Relaxed crystal structures

Y2ZrCo2 (Immm), relaxed in r2SCAN:
{"group": "Immm", "cell": {"a": 3.765, "b": 5.783, "c": 9.51}, "sites": [["Y", "4i", 0, 0, 0.3005], ["Zr", "2b", 0, 0.5, 0.5], ["Co", "4g", 0, 0.3031, 0]]}

Sc2ZrC2 (R-3m), relaxed in r2SCAN:
{"group": "R-3m", "cell": {"a": 3.331, "c": 25.391}, "sites": [["Sc", "6c", 0, 0, 0.2324], ["Zr", "3a", 0, 0, 0], ["C", "6c", 0, 0, 0.3887]]}

Cs2ZrAs2 (Ibam), relaxed in r2SCAN:
{"group": "Ibam", "cell": {"a": 7.969, "b": 14.603, "c": 6.997}, "sites": [["Cs", "8j", 0.1399, 0.346, 0], ["Zr", "4a", 0, 0, 0.25], ["As", "8j", 0.1748, 0.094, 0]]}
